Relaxed crystal structures

Cu2OsBr6 (R-3), relaxed in r2SCAN+rVV10:
{"group": "R-3", "cell": {"a": 6.501, "c": 18.085}, "sites": [["Cu", "6c", 0, 0, 0.2589], ["Os", "3a", 0, 0, 0], ["Br", "18f", 0.0212, 0.3213, 0.0806]]}

CuF3 (R-3c), relaxed in r2SCAN+rVV10:
{"group": "R-3c", "cell": {"a": 4.774, "c": 13.021}, "sites": [["Cu", "6b", 0, 0, 0], ["F", "18e", 0.6392, 0, 0.25]]}

CuNiF6 (R-3), relaxed in r2SCAN+rVV10:
{"group": "R-3", "cell": {"a": 4.739, "c": 12.971}, "sites": [["Ni", "3a", 0, 0, 0], ["Cu", "3b", 0, 0, 0.5], ["F", "18f", 0.302, -0.0215, 0.0815]]}

AgCuF6 (R-3), relaxed in r2SCAN+rVV10:
{"group": "R-3", "cell": {"a": 4.909, "c": 13.724}, "sites": [["Cu", "3a", 0, 0, 0], ["Ag", "3b", 0, 0, 0.5], ["F", "18f", 0.3069, -0.0076, 0.0793]]}

AgCuF6 (R-3), relaxed in r2SCAN+rVV10:
{"group": "R-3", "cell": {"a": 4.842, "c": 13.637}, "sites": [["Cu", "3a", 0, 0, 0], ["Ag", "3b", 0, 0, 0.5], ["F", "18f", 0.3269, 0.0166, 0.0794]]}

MoCl3 (P63/mcm), relaxed in r2SCAN+rVV10:
{"group": "P6_3/mcm", "cell": {"a": 6.177, "c": 5.932}, "sites": [["Mo", "2b", 0, 0, 0], ["Cl", "6g", 0.3145, 0, 0.25]]}

Cu3MoCl6 (R-3), relaxed in r2SCAN+rVV10:
{"group": "R-3", "cell": {"a": 16.557, "c": 6.13}, "sites": [["Mo", "3a", 0, 0, 0], ["Mo", "3b", 0, 0, 0.5], ["Cl", "18f", 0.1272, 0.0289, 0.752], ["Cl", "18f", 0.3084, 0.1146, 0.4091], ["Cu", "18f", 0.3861, 0.0649, 0.5786]]}

Cu3MoI3Cl3 (R-3), relaxed in r2SCAN+rVV10:
{"group": "R-3", "cell": {"a": 17.617, "c": 6.212}, "sites": [["Mo", "3a", 0, 0, 0], ["Mo", "3b", 0, 0, 0.5], ["Cl", "18f", 0.1205, 0.0334, 0.7538], ["I", "18f", 0.2866, 0.0777, 0.3733], ["Cu", "18f", 0.3869, 0.1433, 0.7123]]}

NaCuNiF6 (R-3), relaxed in r2SCAN+rVV10:
{"group": "R-3", "cell": {"a": 5.294, "c": 25.861}, "sites": [["Cu", "3a", 0, 0, 0], ["Cu", "3b", 0, 0, 0.5], ["Ni", "6c", 0, 0, 0.2529], ["Na", "6c", 0, 0, 0.1178], ["F", "18f", 0.3172, 0.0753, 0.0442], ["F", "18f", -0.0081, 0.5708, 0.1271]]}

LiCuNiF6 (R-3), relaxed in r2SCAN+rVV10:
{"group": "R-3", "cell": {"a": 4.95, "c": 26.726}, "sites": [["Cu", "3a", 0, 0, 0], ["Cu", "3b", 0, 0, 0.5], ["Ni", "6c", 0, 0, 0.2503], ["Li", "6c", 0, 0, 0.0999], ["F", "18f", 0.3166, 0.0367, 0.0445], ["F", "18f", 0.0022, 0.639, 0.1258]]}

CuMoCl4 (R-3), relaxed in r2SCAN+rVV10:
{"group": "R-3", "cell": {"a": 11.366, "c": 11.771}, "sites": [["Mo", "3a", 0, 0, 0], ["Mo", "6c", 0, 0, 0.2499], ["Cu", "9e", 0.5, 0, 0], ["Cl", "18f", 0.1859, 0.0241, 0.3705], ["Cl", "18f", 0.1785, 0.0109, 0.8761]]}

AgCuF6 (R-3), relaxed in HSE06+D3:
{"group": "R-3", "cell": {"a": 4.99, "c": 13.606}, "sites": [["Cu", "3a", 0, 0, 0], ["Ag", "3b", 0, 0, 0.5], ["F", "18f", 0.2957, -0.0199, 0.0796]]}
